Relaxed structures: AgCu2I4

In AgCu2I4, every I atom was replaced by Cl or Br. Each began in the structure of AgCu2I4, and the atoms and the lattice relaxed within its symmetry.

AgCu2I4 (I-4), relaxed in OFR2 (VASP):
{"group": "I-4", "cell": {"a": 6.059, "c": 11.76}, "sites": [["Ag", "2a", 0, 0, 0], ["Cu", "2b", 0, 0, 0.5], ["Cu", "2d", 0, 0.5, 0.75], ["I", "8g", 0.2322, 0.2374, 0.3662]]}

AgCu2Cl4 (I-4), relaxed in PBEsol (our DFT code):
{"group": "I-4", "cell": {"a": 5.55, "c": 10.297}, "sites": [["Ag", "2a", 0, 0, 0], ["Cl", "8g", 0.22, 0.7608, 0.6312], ["Cu", "2b", 0, 0, 0.5], ["Cu", "2d", 0, 0.5, 0.75]]}

AgCu2Cl4 (I-4), relaxed in OFR2 (VASP):
{"group": "I-4", "cell": {"a": 5.537, "c": 10.074}, "sites": [["Ag", "2a", 0, 0, 0], ["Cl", "8g", 0.2276, 0.7701, 0.6365], ["Cu", "2b", 0, 0, 0.5], ["Cu", "2d", 0, 0.5, 0.75]]}

AgCu2Br4 (I-4), relaxed in PBEsol (our DFT code):
{"group": "I-4", "cell": {"a": 5.742, "c": 10.919}, "sites": [["Ag", "2a", 0, 0, 0], ["Br", "8g", 0.231, 0.7669, 0.634], ["Cu", "2b", 0, 0, 0.5], ["Cu", "2d", 0, 0.5, 0.75]]}

AgCu2Br4 (I-4), relaxed in OFR2 (VASP):
{"group": "I-4", "cell": {"a": 5.744, "c": 10.883}, "sites": [["Ag", "2a", 0, 0, 0], ["Br", "8g", 0.2301, 0.2327, 0.3645], ["Cu", "2b", 0, 0, 0.5], ["Cu", "2d", 0, 0.5, 0.75]]}

AgCu2Br4 (I-4), relaxed in HSE06 (our DFT code):
{"group": "I-4", "cell": {"a": 6.002, "c": 10.865}, "sites": [["Ag", "2a", 0, 0, 0], ["Br", "8g", 0.2233, 0.7596, 0.6314], ["Cu", "2b", 0, 0, 0.5], ["Cu", "2d", 0, 0.5, 0.75]]}

AgCu2Br4 (I-4), held on the lattice of AgCu2I4, relaxed in r2SCAN (our DFT code):
{"group": "I-4", "cell": {"a": 6.185, "c": 11.904}, "sites": [["Ag", "2a", 0, 0, 0], ["Br", "8g", 0.1958, 0.7383, 0.6191], ["Cu", "2b", 0, 0, 0.5], ["Cu", "2d", 0, 0.5, 0.75]]}

AgCu2Br4 (I-4), held on the lattice of AgCu2I4, relaxed in PBEsol (our DFT code):
{"group": "I-4", "cell": {"a": 6.036, "c": 11.742}, "sites": [["Ag", "2a", 0, 0, 0], ["Br", "8g", 0.2014, 0.7391, 0.6197], ["Cu", "2b", 0, 0, 0.5], ["Cu", "2d", 0, 0.5, 0.75]]}

AgCu2Br4 (I-4), held on the lattice of AgCu2I4, relaxed in OFR2 (VASP):
{"group": "I-4", "cell": {"a": 6.059, "c": 11.758}, "sites": [["Ag", "2a", 0, 0, 0], ["Br", "8g", 0.2015, 0.7409, 0.6206], ["Cu", "2b", 0, 0, 0.5], ["Cu", "2d", 0, 0.5, 0.75]]}

AgCu2Br4 (I-4), held on the lattice of AgCu2I4, relaxed in HSE06 (our DFT code):
{"group": "I-4", "cell": {"a": 6.222, "c": 12.004}, "sites": [["Ag", "2a", 0, 0, 0], ["Br", "8g", 0.1939, 0.7346, 0.6177], ["Cu", "2b", 0, 0, 0.5], ["Cu", "2d", 0, 0.5, 0.75]]}
